Relaxed structures from a DFT study of these cases:
- Al on Ga's site near the interface of amorphous SiO2 on amorphous InGaZnO4 (model 2)
- Al on Ga's site with added H near the interface of amorphous SiO2 on amorphous InGaZnO4 (model 2)

They can include metastable forms and reference structures, such as a clean host or a free molecule. Learned potentials proposed many of the starting structures, and made any amorphous part.

A periodic cell (AlGa19HIn20O150Si35Zn20, charge +1), relaxed in r2SCAN:
246
Lattice="11 0 0 0 11 0 0 0 26.7144" pbc="T T T"
In 8.414 5.78 0.072
In 0.014 9.034 0.05
Zn 9.043 1.163 0.227
O 7.004 1.449 0.165
O 3.548 9.054 0.158
O 7.272 3.947 0.534
Zn 10.751 3.519 0.608
O 6.728 6.902 0.738
Zn 5.899 0.159 0.95
O 6.808 9.476 0.904
O 9.761 10.547 0.983
Ga 2.563 10.516 1.1
Zn 2.685 7.565 1.236
O 9.762 7.811 1.289
Zn 2.382 2.552 1.707
O 3.975 6.24 1.693
O 4.243 0.059 1.795
O 9.574 2.413 1.806
O 1.462 9.175 1.818
O 1.046 4.082 2.015
O 9.102 5.333 2.088
O 1.633 0.853 2.152
In 8.515 9.229 2.241
Zn 10.738 6.553 2.33
Zn 10.583 0.724 2.435
In 7.92 3.449 2.576
In 5.741 6.669 2.582
O 3.523 3.309 3.003
O 1.502 6.831 2.963
In 2.851 5.239 3.177
O 6.627 2.02 3.369
O 7.488 7.658 3.441
Ga 4.576 10.27 3.462
O 8.967 10.818 3.528
O 6.778 5.081 3.636
Ga 1.647 8.591 3.635
O 3.555 8.754 3.705
In 0.079 3.595 3.781
Ga 8.517 6.005 3.813
O 6.375 10.207 3.772
Zn 4.841 2.391 4.014
Zn 1.93 0.81 4.215
O 0.195 1.637 4.29
Ga 7.406 0.671 4.384
O 9.174 4.071 4.405
O 4.449 6.246 4.42
O 10.082 6.75 4.433
O 3.855 0.634 4.487
O 0.936 10.009 4.625
O 1.569 4.63 5.097
Zn 6.901 8.701 5.105
Zn 10.096 0.088 5.153
Ga 5.759 5.152 5.314
Ga 3.742 7.714 5.446
O 8.624 1.338 5.646
O 4.62 3.628 5.626
O 1.82 7.789 5.566
O 5.026 9.033 5.964
Ga 2.803 3.619 6.137
In 0.29 6.325 6.098
O 6.661 6.778 6.085
O 8.325 9.585 6.102
O 6.15 0.985 6.28
O 2.423 1.804 6.384
In 9.052 3.239 6.402
O 7.082 4.261 6.401
In 4.289 0.089 6.504
Ga 1.108 9.477 6.469
O 10.986 10.96 6.936
O 3.997 6.683 7.038
O 9.601 5.313 7.112
Zn 6.105 2.731 7.211
Ga 7.815 5.876 7.214
Zn 7.834 0.393 7.28
O 2.688 9.937 7.298
Ga 0.883 1.469 7.422
O 10.893 3.009 7.443
Zn 5.573 7.77 7.485
O 10.885 8.321 7.457
Ga 9.07 8.871 7.584
O 2.907 4.106 7.911
O 8.057 2.283 8.124
O 1.092 6.077 8.182
O 8.228 7.41 8.338
Ga 2.985 5.961 8.357
O 4.391 0.741 8.61
Zn 10.974 4.518 8.668
Zn 3.261 2.421 8.789
O 8.339 10.127 8.793
H 6.952 4.373 8.906
O 7.132 5.336 8.948
O 5.407 8.82 9.014
O 1.625 1.408 9.135
O 5.685 3.191 9.075
Ga 0.653 7.807 9.226
In 3.525 9.755 9.197
O 2.563 7.785 9.552
Ga 8.576 2.635 9.83
O 4.119 5.764 9.848
Ga 8.71 6.171 9.786
O 9.405 4.361 10.143
O 0.439 9.543 10.073
Zn 9.769 10.526 10.064
O 9.915 1.451 10.204
O 10.336 7.011 10.227
In 5.392 1.374 10.347
Al 5.08 4.359 10.252
In 6.99 8.933 10.311
Ga 0.616 1.967 10.536
O 3.862 3.05 10.729
O 0.949 3.796 10.815
O 7.353 2.107 11.144
Ga 3.643 7.11 11.137
O 7.856 7.093 11.143
O 3.446 10.651 11.068
O 6.048 10.631 11.292
O 8.663 9.705 11.555
Ga 2.572 3.946 11.691
In 1.531 10.112 11.747
O 5.888 4.719 11.76
O 5.274 7.886 11.839
Zn 10.47 4.672 11.922
O 0.938 1.121 12.113
In 9.636 7.929 12.243
O 2.923 5.697 12.257
O 2.681 8.282 12.292
In 7.542 0.334 12.528
Zn 6.947 3.39 12.691
In 6.657 6.412 12.742
O 10.757 6.293 12.849
In 4.361 9.669 12.758
Zn 1.44 7.044 13.204
O 0.283 9.059 13.303
O 2.585 3.373 13.416
O 6.141 1.876 13.501
O 8.103 4.745 13.501
O 10.337 3.46 13.612
O 8.989 0.729 13.832
O 8.134 7.575 13.807
O 2.429 10.488 13.806
In 0.918 2.078 13.93
O 5.652 10.502 14.141
In 3.456 5.05 14.273
O 5.261 6.213 14.382
Si 1.125 9.844 14.489
Si 9.172 4.104 14.578
Si 5.6 1.008 14.767
O 0.158 0.066 15
O 2.163 6.485 15.084
Si 9.511 10.986 15.138
O 4.128 1.494 15.244
Si 8.15 8.103 15.339
O 8.939 9.5 15.306
O 8.279 3.036 15.414
O 4.013 8.233 15.582
O 1.637 2.487 15.749
Si 5.285 7.229 15.685
O 9.851 5.017 15.752
O 6.584 8.144 15.779
O 1.418 8.895 15.752
O 6.589 1.161 16.053
O 3.889 3.963 16.148
Si 2.516 7.756 16.053
Si 3.16 2.397 16.157
O 9.179 0.796 16.484
Si 7.979 1.873 16.494
O 8.864 7.239 16.48
O 5.079 6.213 16.927
Si 9.395 5.845 17.078
Si 4.651 4.739 17.426
O 2.566 7.519 17.631
O 3.176 1.941 17.688
O 5.921 3.892 17.859
O 8.226 5.084 17.897
O 7.985 2.44 18.001
O 10.553 6.182 18.154
O 0.756 0.777 18.416
Si 7.403 3.846 18.521
O 3.632 4.833 18.645
Si 2.022 1.766 18.805
Si 2.583 7.92 19.203
O 1.402 3.185 19.262
O 9.87 9.776 19.264
O 2.999 9.456 19.463
Si 10.862 0.048 19.575
Si 10.855 6.551 19.715
O 1.132 7.533 19.771
O 2.895 1.081 19.988
O 3.654 7.041 20.012
O 7.379 3.876 20.128
Si 3.799 5.449 20.149
O 9.937 1.137 20.364
O 9.689 7.426 20.44
O 0.127 5.148 20.5
Si 2.565 10.6 20.54
Si 9.293 8.99 20.612
O 0.967 10.5 20.639
Si 1.26 3.993 20.66
O 5.262 5.231 20.72
O 2.657 4.738 21.031
O 7.702 9.054 20.973
Si 6.502 4.45 21.37
Si 9.403 0.592 21.806
O 0.989 2.87 21.791
O 9.828 9.978 21.845
O 7.781 0.545 21.907
O 3.199 10.476 21.992
O 7.353 5.478 22.247
Si 7.248 10.019 22.23
O 5.885 3.247 22.252
O 5.658 9.882 22.327
O 10.052 1.514 22.959
Si 4.409 10.615 23.028
Si 0.474 2.267 23.189
O 4.879 1.112 23.393
O 9.631 4.988 23.405
O 8.827 7.406 23.366
Si 8.27 5.881 23.513
Si 5.323 2.637 23.617
O 7.849 9.734 23.721
O 1.403 1.223 24.035
O 3.974 3.38 24.191
O 0.488 3.483 24.241
O 0.952 6.014 24.289
Si 8.885 8.668 24.38
O 3.902 9.926 24.39
Si 10.791 4.899 24.5
O 6.477 2.82 24.756
O 3.226 7.356 24.816
O 10.324 9.175 24.833
O 7.56 5.634 24.916
Si 2.068 6.379 25.402
Si 4.016 8.664 25.377
O 5.597 8.32 25.451
Si 1.228 1.271 25.659
Si 3.485 3.534 25.721
O 8.182 8.179 25.794
O 2.767 4.965 25.929
O 10.249 4.915 26.054
O 10.811 1.836 26.209
O 2.406 2.366 26.263
O 1.553 10.809 26.266
Si 6.389 2.909 26.375
Si 6.755 8.247 26.541
O 1.316 7.15 26.611
O 4.783 3.188 26.679

A periodic cell (AlGa19HIn20O150Si35Zn20, charge +1), relaxed in r2SCAN:
246
Lattice="11 0 0 0 11 0 0 0 26.7144" pbc="T T T"
In 8.409 5.786 0.088
In 10.993 9.032 0.057
Zn 9.03 1.161 0.235
O 6.992 1.454 0.165
O 3.528 9.046 0.16
O 7.256 3.954 0.545
Zn 10.739 3.515 0.612
O 6.719 6.905 0.746
O 6.793 9.479 0.906
Zn 5.889 0.165 0.957
O 9.744 10.544 0.993
Ga 2.547 10.511 1.103
Zn 2.663 7.555 1.236
O 9.734 7.805 1.29
Zn 2.371 2.545 1.713
O 3.957 6.233 1.69
O 4.23 0.052 1.793
O 9.558 2.412 1.807
O 1.44 9.171 1.816
O 1.035 4.074 2.015
O 9.089 5.329 2.102
O 1.624 0.847 2.155
Zn 10.713 6.558 2.345
In 8.491 9.228 2.256
Zn 10.57 0.719 2.442
In 7.902 3.441 2.584
In 5.724 6.655 2.583
O 3.519 3.31 2.995
O 1.485 6.828 2.959
In 2.836 5.235 3.18
O 6.611 2.012 3.377
O 7.468 7.646 3.457
Ga 4.565 10.266 3.459
O 8.948 10.81 3.544
O 6.76 5.07 3.646
Ga 1.627 8.591 3.635
O 3.535 8.756 3.707
In 0.059 3.596 3.779
Ga 8.496 5.993 3.832
O 6.364 10.193 3.764
Zn 4.825 2.393 4.025
Zn 1.923 0.819 4.231
O 0.177 1.636 4.274
Ga 7.376 0.664 4.409
O 9.156 4.069 4.414
O 4.442 6.251 4.411
O 10.061 6.752 4.439
O 3.852 0.628 4.488
O 0.923 10.012 4.624
O 1.54 4.627 5.097
Zn 6.88 8.687 5.108
Zn 10.098 0.099 5.151
Ga 5.737 5.147 5.324
Ga 3.721 7.716 5.436
O 4.582 3.64 5.624
O 1.795 7.783 5.554
O 8.623 1.33 5.654
O 5.019 9.021 5.969
Ga 2.772 3.612 6.147
In 0.265 6.32 6.096
O 6.655 6.74 6.128
O 8.29 9.571 6.12
O 6.153 0.968 6.245
O 2.397 1.79 6.34
In 9.028 3.231 6.406
O 7.054 4.235 6.411
In 4.275 0.092 6.511
Ga 1.094 9.47 6.465
O 10.982 10.954 6.941
O 3.973 6.668 7.01
O 9.57 5.296 7.134
Zn 6.115 2.699 7.224
Zn 7.831 0.373 7.275
Ga 7.76 5.805 7.302
O 2.683 9.893 7.291
Ga 0.894 1.46 7.425
O 10.866 2.979 7.442
Zn 5.558 7.751 7.472
O 10.875 8.317 7.464
Ga 9.061 8.841 7.577
O 2.798 4.105 7.921
O 8.014 2.256 8.138
O 1.073 6.093 8.176
Ga 2.979 5.951 8.347
O 8.224 7.396 8.366
O 4.425 0.634 8.609
Zn 10.997 4.505 8.62
O 8.365 10.117 8.796
Zn 3.321 2.477 8.875
O 5.399 3.145 8.98
O 1.655 1.4 9.115
O 7.182 5.25 9.058
O 5.414 8.708 9.06
Ga 0.659 7.786 9.224
In 3.559 9.708 9.173
O 2.577 7.709 9.567
Al 5.672 4.703 9.727
O 4.283 5.785 9.725
Ga 8.617 2.688 9.792
Ga 8.719 6.162 9.801
Zn 9.814 10.565 10.031
O 9.49 4.374 10.141
O 0.45 9.517 10.096
O 9.947 1.488 10.204
O 10.342 7.017 10.251
In 7.046 8.957 10.266
In 5.373 1.398 10.357
Ga 0.679 1.963 10.536
O 1.054 3.79 10.845
O 3.727 2.575 10.874
O 7.362 2.19 11.107
Ga 3.719 7.061 11.103
O 3.457 10.476 11.085
O 7.878 7.099 11.18
O 6.091 10.646 11.256
O 8.709 9.724 11.543
O 5.909 4.756 11.587
Ga 2.722 3.794 11.692
In 1.548 10.081 11.758
Zn 10.593 4.69 11.873
H 4.958 4.902 11.883
O 5.317 7.869 11.878
O 0.926 1.092 12.131
O 3.475 5.458 12.186
In 9.67 7.941 12.205
O 2.693 8.111 12.319
In 7.576 0.362 12.473
Zn 6.996 3.381 12.658
In 6.726 6.511 12.824
In 4.378 9.612 12.78
O 10.775 6.289 12.862
Zn 1.359 7.152 13.321
O 0.312 9.027 13.36
O 6.14 1.904 13.468
O 2.42 3.492 13.469
O 8.018 4.804 13.486
O 10.259 3.508 13.587
O 8.998 0.764 13.806
O 2.468 10.425 13.799
In 0.835 2.129 13.913
O 8.222 7.624 13.853
O 5.652 10.523 14.128
In 3.399 5.1 14.309
O 5.287 6.207 14.401
Si 1.15 9.866 14.519
Si 9.117 4.171 14.557
Si 5.6 1.033 14.736
O 0.165 0.087 14.976
Si 9.516 0.042 15.127
O 2.133 6.538 15.123
O 4.13 1.537 15.211
O 8.213 3.106 15.383
Si 8.18 8.159 15.381
O 8.918 9.58 15.361
O 4.033 8.236 15.591
O 1.604 2.441 15.743
O 9.789 5.086 15.729
Si 5.302 7.225 15.702
O 6.602 8.141 15.783
O 1.448 8.957 15.812
O 6.595 1.183 16.021
Si 3.132 2.4 16.137
Si 2.536 7.801 16.095
O 3.841 3.984 16.154
O 9.21 0.907 16.443
Si 7.965 1.93 16.466
O 8.897 7.318 16.538
O 5.069 6.213 16.94
Si 9.367 5.882 17.091
Si 4.616 4.744 17.437
O 3.163 1.942 17.67
O 2.596 7.538 17.663
O 5.882 3.89 17.872
O 8.166 5.133 17.875
O 7.975 2.487 17.974
O 10.537 6.146 18.17
O 0.749 0.77 18.416
Si 7.374 3.877 18.516
O 3.599 4.856 18.655
Si 2.015 1.764 18.795
Si 2.579 7.924 19.241
O 1.393 3.181 19.259
O 9.872 9.767 19.265
O 2.997 9.457 19.501
Si 10.855 0.047 19.579
Si 10.845 6.538 19.727
O 1.115 7.53 19.768
O 2.896 1.085 19.974
O 7.375 3.898 20.122
O 3.632 7.037 20.062
Si 3.782 5.442 20.17
O 9.919 1.132 20.358
O 9.676 7.418 20.441
O 0.125 5.141 20.514
Si 9.283 8.985 20.613
Si 2.559 10.619 20.557
Si 1.25 3.975 20.666
O 5.251 5.219 20.719
O 0.962 10.517 20.65
O 2.649 4.714 21.047
O 7.691 9.049 20.967
Si 6.495 4.451 21.376
Si 9.387 0.587 21.802
O 0.974 2.845 21.786
O 9.817 9.975 21.842
O 7.764 0.538 21.895
O 3.188 10.517 22.011
Si 7.232 10.013 22.224
O 5.887 3.239 22.251
O 7.335 5.483 22.257
O 5.64 9.877 22.317
O 10.031 1.509 22.956
Si 4.408 10.62 23.041
Si 0.456 2.257 23.191
O 4.902 1.106 23.415
O 9.614 4.987 23.405
O 8.815 7.408 23.368
Si 8.257 5.884 23.523
Si 5.327 2.639 23.625
O 7.834 9.733 23.713
O 1.384 1.214 24.036
O 3.969 3.374 24.187
O 0.472 3.48 24.231
O 0.936 6.01 24.285
Si 8.869 8.671 24.382
O 3.896 9.922 24.395
Si 10.775 4.895 24.5
O 6.479 2.839 24.761
O 3.208 7.355 24.812
O 10.307 9.18 24.836
O 7.554 5.641 24.928
Si 2.051 6.376 25.398
Si 4.001 8.658 25.382
O 5.581 8.312 25.457
Si 1.215 1.266 25.662
Si 3.473 3.53 25.717
O 8.164 8.187 25.794
O 2.753 4.962 25.919
O 10.235 4.908 26.053
O 10.797 1.834 26.209
O 2.394 2.362 26.257
O 1.538 10.805 26.268
Si 6.38 2.917 26.381
Si 6.74 8.248 26.547
O 1.297 7.146 26.606
O 4.771 3.187 26.676

A periodic cell (AlGa19HIn20O150Si35Zn20, charge +1), relaxed in r2SCAN:
246
Lattice="11 0 0 0 11 0 0 0 26.7144" pbc="T T T"
In 0.007 9.039 0.045
In 8.408 5.788 0.07
Zn 9.035 1.17 0.226
O 6.997 1.456 0.17
O 3.542 9.052 0.159
O 7.263 3.955 0.534
Zn 10.746 3.523 0.602
O 6.719 6.907 0.735
O 6.804 9.483 0.896
Zn 5.893 0.164 0.956
O 9.754 10.552 0.975
Ga 2.558 10.515 1.099
Zn 2.674 7.561 1.234
O 9.754 7.817 1.282
Zn 2.38 2.554 1.702
O 3.963 6.238 1.694
O 4.235 0.062 1.798
O 9.571 2.42 1.807
O 1.456 9.176 1.818
O 1.042 4.083 2.007
O 1.627 0.854 2.146
O 9.093 5.341 2.084
In 8.509 9.236 2.236
Zn 10.729 6.56 2.323
Zn 10.578 0.725 2.43
In 7.91 3.455 2.572
In 5.73 6.672 2.578
O 3.519 3.31 2.998
O 1.494 6.83 2.963
In 2.847 5.239 3.186
O 6.619 2.03 3.372
O 7.476 7.663 3.435
Ga 4.574 10.28 3.468
O 8.969 10.822 3.523
O 6.769 5.085 3.632
Ga 1.645 8.591 3.635
O 3.553 8.764 3.707
In 0.071 3.593 3.767
Ga 8.504 6.011 3.81
O 6.377 10.215 3.752
Zn 4.833 2.402 4.03
Zn 1.934 0.81 4.202
O 0.202 1.639 4.287
Ga 7.401 0.677 4.382
O 9.171 4.085 4.395
O 4.448 6.262 4.42
O 10.063 6.777 4.418
O 3.852 0.636 4.499
O 0.943 10.01 4.629
Zn 10.106 0.098 5.148
O 1.551 4.633 5.092
Zn 6.903 8.707 5.085
Ga 5.752 5.154 5.313
Ga 3.748 7.734 5.441
O 8.631 1.343 5.633
O 4.588 3.656 5.615
O 1.823 7.781 5.562
O 5.041 9.047 5.959
Ga 2.784 3.625 6.144
In 0.262 6.335 6.069
O 6.673 6.762 6.094
O 8.32 9.598 6.082
O 6.153 0.988 6.267
O 2.443 1.804 6.4
In 9.044 3.245 6.384
O 7.066 4.25 6.397
In 4.276 0.117 6.532
Ga 1.119 9.481 6.472
O 0.003 10.968 6.935
O 4.02 6.708 7.043
O 9.58 5.312 7.104
Zn 6.152 2.716 7.249
Zn 7.84 0.4 7.263
Ga 7.776 5.831 7.27
O 2.709 9.871 7.316
Ga 0.895 1.481 7.43
O 10.894 3.015 7.408
O 10.89 8.329 7.445
Zn 5.623 7.8 7.454
Ga 9.082 8.868 7.545
O 2.831 4.144 7.917
O 8.063 2.28 8.113
O 1.048 6.107 8.158
Ga 2.937 5.999 8.286
O 8.242 7.428 8.319
O 4.408 0.656 8.64
Zn 10.928 4.529 8.618
Zn 3.316 2.463 8.825
O 8.382 10.139 8.766
O 5.505 3.12 9.026
O 7.18 5.325 9.013
O 1.643 1.428 9.124
O 5.416 8.708 9.064
Ga 0.65 7.786 9.222
In 3.569 9.717 9.209
O 2.62 7.608 9.596
Ga 8.608 2.673 9.799
O 4.248 5.564 9.775
Ga 8.701 6.212 9.796
Al 5.856 4.617 9.867
O 0.529 9.536 10.027
Zn 9.852 10.546 10.001
O 9.456 4.39 10.127
H 3.789 4.768 10.111
O 9.943 1.472 10.18
O 10.325 7.051 10.25
In 7.064 9.013 10.243
In 5.323 1.419 10.419
Ga 0.652 1.975 10.541
O 3.726 2.792 10.788
O 0.98 3.781 10.896
O 7.369 2.148 11.107
O 7.842 7.17 11.144
O 3.443 10.53 11.101
Ga 3.594 7.092 11.231
O 6.072 10.642 11.275
O 8.734 9.761 11.514
O 6.052 4.744 11.603
Ga 2.617 3.782 11.783
In 1.516 10.104 11.775
Zn 10.51 4.675 11.914
O 5.207 7.834 11.889
O 0.923 1.111 12.133
O 3.01 5.585 12.204
In 9.612 7.954 12.25
O 2.607 8.225 12.362
In 7.589 0.382 12.461
Zn 6.949 3.402 12.671
In 6.66 6.418 12.738
In 4.345 9.626 12.809
O 10.704 6.294 12.87
Zn 1.347 7.065 13.286
O 0.248 9.061 13.334
O 6.134 1.876 13.463
O 2.54 3.377 13.538
O 8.062 4.767 13.535
O 10.301 3.469 13.616
O 8.973 0.738 13.843
O 8.111 7.604 13.808
O 2.409 10.47 13.829
In 0.852 2.072 13.963
O 5.619 10.504 14.152
In 3.43 5.077 14.29
O 5.256 6.196 14.381
Si 1.099 9.847 14.516
Si 9.147 4.122 14.589
Si 5.585 1.02 14.743
O 0.129 0.065 15.02
O 2.121 6.486 15.108
O 4.118 1.521 15.223
Si 9.48 10.992 15.152
Si 8.123 8.112 15.347
O 8.909 9.51 15.328
O 8.263 3.05 15.428
O 3.989 8.219 15.559
Si 5.266 7.219 15.681
O 1.594 2.423 15.79
O 9.842 5.027 15.759
O 6.557 8.142 15.783
O 1.394 8.895 15.777
O 6.57 1.176 16.031
Si 2.499 7.762 16.069
Si 3.133 2.392 16.151
O 3.842 3.971 16.16
O 9.153 0.807 16.494
Si 7.952 1.883 16.497
O 8.838 7.241 16.481
O 5.044 6.211 16.925
Si 9.375 5.851 17.083
Si 4.616 4.738 17.433
O 2.572 7.529 17.644
O 3.18 1.94 17.687
O 5.894 3.901 17.861
O 8.206 5.085 17.896
O 7.949 2.441 18.006
O 10.533 6.192 18.157
O 0.752 0.776 18.419
Si 7.377 3.852 18.522
O 3.608 4.845 18.659
Si 2.02 1.768 18.8
Si 2.574 7.927 19.218
O 1.397 3.186 19.259
O 9.867 9.776 19.267
O 2.989 9.462 19.477
Si 10.855 0.052 19.578
Si 10.842 6.553 19.718
O 1.118 7.536 19.772
O 2.889 1.087 19.989
O 3.639 7.046 20.033
O 7.36 3.885 20.128
Si 3.782 5.453 20.164
O 9.923 1.139 20.363
O 9.678 7.428 20.447
O 0.114 5.147 20.494
Si 2.555 10.611 20.549
Si 9.283 8.993 20.614
O 0.958 10.511 20.648
Si 1.247 3.99 20.658
O 5.245 5.232 20.731
O 2.639 4.739 21.042
O 7.691 9.058 20.971
Si 6.489 4.455 21.375
Si 9.39 0.595 21.805
O 0.972 2.865 21.786
O 9.816 9.982 21.846
O 7.768 0.548 21.905
O 3.188 10.49 22
O 7.342 5.484 22.247
Si 7.236 10.021 22.229
O 5.88 3.247 22.255
O 5.646 9.883 22.326
O 10.038 1.516 22.96
Si 4.402 10.619 23.033
Si 0.461 2.267 23.187
O 4.879 1.113 23.402
O 9.623 4.993 23.4
O 8.819 7.41 23.362
Si 8.262 5.886 23.511
Si 5.319 2.639 23.621
O 7.838 9.737 23.719
O 1.392 1.223 24.032
O 3.968 3.383 24.19
O 0.479 3.486 24.235
O 0.944 6.017 24.285
Si 8.876 8.673 24.376
O 3.893 9.929 24.394
Si 10.782 4.902 24.495
O 6.473 2.825 24.759
O 3.218 7.358 24.814
O 10.316 9.18 24.828
O 7.554 5.638 24.914
Si 2.059 6.381 25.398
O 5.59 8.322 25.447
Si 4.008 8.665 25.378
Si 1.221 1.272 25.657
Si 3.477 3.537 25.719
O 8.175 8.181 25.79
O 2.757 4.967 25.925
O 10.24 4.918 26.049
O 10.804 1.839 26.207
O 2.399 2.366 26.259
O 1.546 10.81 26.264
Si 6.381 2.915 26.378
Si 6.748 8.252 26.538
O 1.306 7.153 26.606
O 4.774 3.192 26.679

A periodic cell (AlGa19HIn20O150Si35Zn20, charge +1), relaxed in r2SCAN:
246
Lattice="11 0 0 0 11 0 0 0 26.7144" pbc="T T T"
In 8.398 5.785 0.082
In 10.989 9.041 0.063
Zn 9.028 1.174 0.238
O 6.989 1.458 0.168
O 3.526 9.059 0.158
O 7.25 3.956 0.541
Zn 10.739 3.526 0.612
O 6.709 6.904 0.747
Zn 5.881 0.163 0.938
O 6.789 9.48 0.91
O 9.739 10.558 1
Ga 2.543 10.524 1.102
Zn 2.66 7.57 1.236
O 9.732 7.824 1.303
Zn 2.37 2.554 1.721
O 3.946 6.242 1.693
O 4.227 0.067 1.787
O 9.557 2.427 1.815
O 1.442 9.182 1.819
O 1.031 4.084 2.021
O 9.076 5.34 2.104
O 1.622 0.857 2.161
In 8.486 9.242 2.262
Zn 10.568 0.731 2.445
Zn 10.702 6.574 2.357
In 7.892 3.452 2.583
In 5.713 6.665 2.585
O 3.504 3.316 3.022
O 1.475 6.843 2.967
In 2.817 5.244 3.176
O 6.606 2.029 3.39
Ga 4.56 10.276 3.45
O 7.456 7.656 3.456
Ga 1.631 8.604 3.638
O 8.941 10.826 3.551
O 6.745 5.08 3.651
O 3.538 8.764 3.709
In 0.038 3.605 3.776
Ga 8.482 6.002 3.835
O 6.355 10.208 3.779
Zn 4.821 2.403 4.043
Zn 1.916 0.833 4.238
O 0.168 1.646 4.279
Ga 7.374 0.678 4.414
O 9.139 4.079 4.42
O 4.423 6.252 4.417
O 10.046 6.762 4.442
O 3.846 0.633 4.489
O 0.923 10.022 4.629
O 1.516 4.645 5.097
Zn 6.877 8.689 5.11
Zn 10.09 0.108 5.158
Ga 5.725 5.161 5.33
Ga 3.715 7.709 5.448
O 4.575 3.649 5.648
O 1.797 7.795 5.566
O 8.615 1.34 5.672
O 5.013 9.015 5.972
Ga 2.752 3.637 6.133
In 0.246 6.343 6.104
O 6.643 6.75 6.127
O 8.277 9.586 6.121
O 6.139 1.003 6.261
O 2.38 1.816 6.338
In 8.999 3.245 6.418
O 7.035 4.245 6.424
In 4.296 0.06 6.489
Ga 1.093 9.483 6.471
O 10.977 10.964 6.943
O 3.979 6.662 7.032
O 9.547 5.306 7.143
Zn 7.81 0.384 7.282
Zn 6.07 2.749 7.254
Ga 7.732 5.817 7.321
O 2.681 9.924 7.3
Ga 0.878 1.477 7.419
O 10.859 8.322 7.448
O 10.822 2.976 7.476
Zn 5.554 7.761 7.488
Ga 9.043 8.856 7.584
O 2.784 4.104 7.917
O 7.941 2.267 8.172
O 1.071 6.103 8.173
Ga 2.974 5.947 8.364
O 8.201 7.412 8.363
O 4.444 0.665 8.582
Zn 10.98 4.53 8.622
Zn 3.352 2.435 8.757
O 8.338 10.13 8.799
O 1.682 1.431 9.098
O 5.326 3.193 9.066
O 7.139 5.276 9.067
O 5.394 8.757 9.05
Ga 0.647 7.802 9.218
In 3.531 9.74 9.196
O 2.571 7.741 9.555
Ga 8.631 2.696 9.8
O 4.194 5.725 9.808
Ga 8.702 6.173 9.805
Al 5.676 4.742 9.889
O 0.454 9.553 10.039
Zn 9.782 10.553 10.049
O 9.489 4.38 10.141
In 5.564 1.388 10.214
O 9.961 1.485 10.166
O 10.327 7.037 10.239
In 7.019 8.933 10.295
Ga 0.667 1.992 10.496
O 1.069 3.805 10.815
O 3.686 2.421 10.982
O 7.4 2.136 11.104
Ga 3.694 7.082 11.113
O 3.416 10.611 11.078
O 7.87 7.11 11.173
O 6.069 10.645 11.247
H 3.242 1.629 11.355
O 5.942 4.731 11.639
O 8.691 9.721 11.553
Ga 2.718 3.93 11.664
In 1.513 10.07 11.742
O 5.296 7.88 11.848
Zn 10.573 4.686 11.889
O 1.023 1.136 12.075
O 3.033 5.662 12.226
In 9.644 7.929 12.249
O 2.697 8.243 12.28
In 7.54 0.329 12.527
Zn 6.941 3.404 12.632
O 10.789 6.296 12.847
In 6.674 6.399 12.754
In 4.364 9.651 12.751
Zn 1.46 7.051 13.201
O 0.297 9.058 13.308
O 2.612 3.39 13.409
O 6.172 1.898 13.489
O 8.083 4.745 13.5
O 10.342 3.481 13.586
O 9.006 0.731 13.814
O 8.159 7.565 13.821
O 2.452 10.47 13.797
In 0.923 2.105 13.894
O 5.678 10.521 14.101
In 3.462 5.057 14.283
O 5.277 6.206 14.385
Si 1.144 9.851 14.491
Si 9.173 4.115 14.559
Si 5.621 1.024 14.747
O 0.175 0.077 14.981
O 2.17 6.494 15.081
Si 9.527 10.993 15.125
O 4.145 1.498 15.227
Si 8.166 8.109 15.346
O 8.954 9.508 15.298
O 8.305 3.036 15.406
O 4.028 8.231 15.579
O 1.646 2.487 15.719
O 9.845 5.037 15.732
Si 5.3 7.227 15.686
O 6.596 8.148 15.775
O 1.434 8.905 15.757
O 6.606 1.165 16.035
Si 3.166 2.394 16.139
O 3.896 3.961 16.147
Si 2.529 7.763 16.054
O 9.195 0.8 16.473
Si 7.995 1.877 16.484
O 8.873 7.256 16.499
O 5.09 6.209 16.926
Si 9.396 5.848 17.073
Si 4.656 4.736 17.427
O 2.578 7.519 17.63
O 3.165 1.932 17.669
O 5.921 3.885 17.866
O 8.224 5.082 17.884
O 7.992 2.44 17.992
O 10.555 6.167 18.153
O 0.749 0.773 18.409
Si 7.408 3.844 18.52
O 3.628 4.835 18.638
Si 2.018 1.761 18.794
Si 2.584 7.917 19.204
O 1.4 3.179 19.257
O 9.865 9.771 19.262
O 3.002 9.452 19.467
Si 10.857 0.044 19.57
Si 10.855 6.546 19.713
O 1.129 7.532 19.762
O 2.894 1.077 19.974
O 3.65 7.034 20.016
O 7.386 3.875 20.128
Si 3.799 5.442 20.145
O 9.932 1.133 20.358
O 9.688 7.421 20.437
O 0.131 5.145 20.5
Si 2.563 10.601 20.536
Si 9.289 8.986 20.611
O 0.966 10.498 20.632
Si 1.26 3.985 20.657
O 5.265 5.223 20.705
O 2.66 4.726 21.027
O 7.698 9.048 20.974
Si 6.501 4.447 21.368
Si 9.398 0.589 21.801
O 0.986 2.864 21.789
O 9.825 9.976 21.842
O 7.775 0.541 21.899
O 3.192 10.487 21.991
O 7.34 5.48 22.25
Si 7.241 10.016 22.227
O 5.878 3.247 22.251
O 5.649 9.884 22.322
O 10.043 1.515 22.953
Si 4.403 10.618 23.028
Si 0.463 2.268 23.188
O 4.876 1.114 23.397
O 9.614 4.987 23.407
O 8.814 7.406 23.373
Si 8.255 5.882 23.519
Si 5.313 2.642 23.618
O 7.838 9.735 23.719
O 1.388 1.225 24.039
O 3.96 3.381 24.19
O 0.474 3.486 24.237
O 0.932 6.018 24.29
Si 8.868 8.669 24.386
O 3.892 9.928 24.388
Si 10.774 4.901 24.502
O 6.464 2.829 24.759
O 3.206 7.363 24.817
O 10.305 9.179 24.844
O 7.546 5.637 24.922
Si 2.047 6.385 25.402
Si 3.998 8.668 25.38
O 5.578 8.322 25.459
Si 1.21 1.278 25.663
Si 3.468 3.538 25.72
O 8.162 8.181 25.798
O 2.749 4.97 25.924
O 10.231 4.917 26.055
O 10.793 1.844 26.213
O 2.388 2.372 26.265
O 1.531 10.816 26.271
Si 6.372 2.918 26.378
Si 6.737 8.249 26.549
O 1.293 7.155 26.611
O 4.765 3.194 26.68
